Relaxed structures: Pm-3m ScPd3(100) on Fd-3m Si(100)

1 cell of ScPd3(100) on 1 of Si(100), with [001] along [011]; the film is strained by −3.2% and −3.2% in the plane and +3.5% along its normal. The learned potential PET-MAD placed the film on the substrate, for up to three pairs of terminations. DFT then relaxed up to 6 Å on each side of the interface, with the rest of the substrate held and the rest of the film rigid, and the same atoms of each slab alone.

The strained slab of Pm-3m ScPd3(100) alone (9 Pd and 3 Sc atoms), relaxed in r2SCAN+rVV10:
12
Lattice="3.8403 0 0 0 3.8403 0 0 0 24" pbc="T T F"
Pd 0.001 1.912 6.886
Pd 1.921 3.832 6.886
Pd 1.921 1.912 8.877
Sc 0.001 3.832 8.919
Pd 0.001 1.912 10.939
Pd 1.921 3.832 10.939
Pd 1.921 1.913 12.985
Sc 0.002 3.831 12.969
Pd 0 1.911 15.037
Pd 1.921 3.831 15.036
Pd 1.918 1.909 17.013
Sc 0.001 3.832 17.08

The interface (2 H, 9 Pd, 3 Sc and 17 Si atoms), relaxed in r2SCAN+rVV10:
31
Lattice="3.8403 0 0 0 3.8403 0 0 0 48" pbc="T T F"
H 1.923 1.659 6.55
H 1.915 3.691 7.699
Si 1.92 2.223 7.923
Si 3.839 1.895 9.214
Si 0 3.818 10.571
Si 1.92 0.002 11.927
Si 1.92 1.92 13.281
Si 0 1.92 14.639
Si 0 0 15.997
Si 1.92 0 17.355
Si 1.92 1.92 18.712
Si 0 1.92 20.07
Si 0 0 21.428
Si 1.92 0 22.786
Si 1.92 1.92 24.143
Si 0 1.918 25.503
Si 3.839 3.838 26.863
Si 1.919 3.836 28.219
Si 1.918 1.916 29.579
Pd 3.837 1.915 31.226
Sc 1.917 3.835 31.555
Pd 1.917 1.915 33.379
Pd 3.837 3.835 33.404
Pd 3.837 1.914 35.44
Sc 1.917 3.834 35.465
Pd 1.917 1.914 37.475
Pd 3.836 3.834 37.475
Pd 3.835 1.916 39.501
Sc 1.916 3.834 39.568
Pd 1.914 1.914 41.512
Pd 3.834 3.835 41.513

The strained slab of Pm-3m ScPd3(100) alone (9 Pd and 3 Sc atoms), relaxed in r2SCAN+rVV10:
12
Lattice="3.8403 0 0 0 3.8403 0 0 0 24" pbc="T T F"
Pd 3.835 1.912 6.945
Sc 1.915 3.832 7.055
Pd 1.915 1.911 8.955
Pd 3.835 3.832 8.955
Pd 3.835 1.911 11.008
Sc 1.915 3.832 11.008
Pd 1.915 1.911 13.042
Pd 3.835 3.832 13.042
Pd 3.834 1.913 15.068
Sc 1.914 3.831 15.134
Pd 1.913 1.912 17.079
Pd 3.832 3.832 17.079
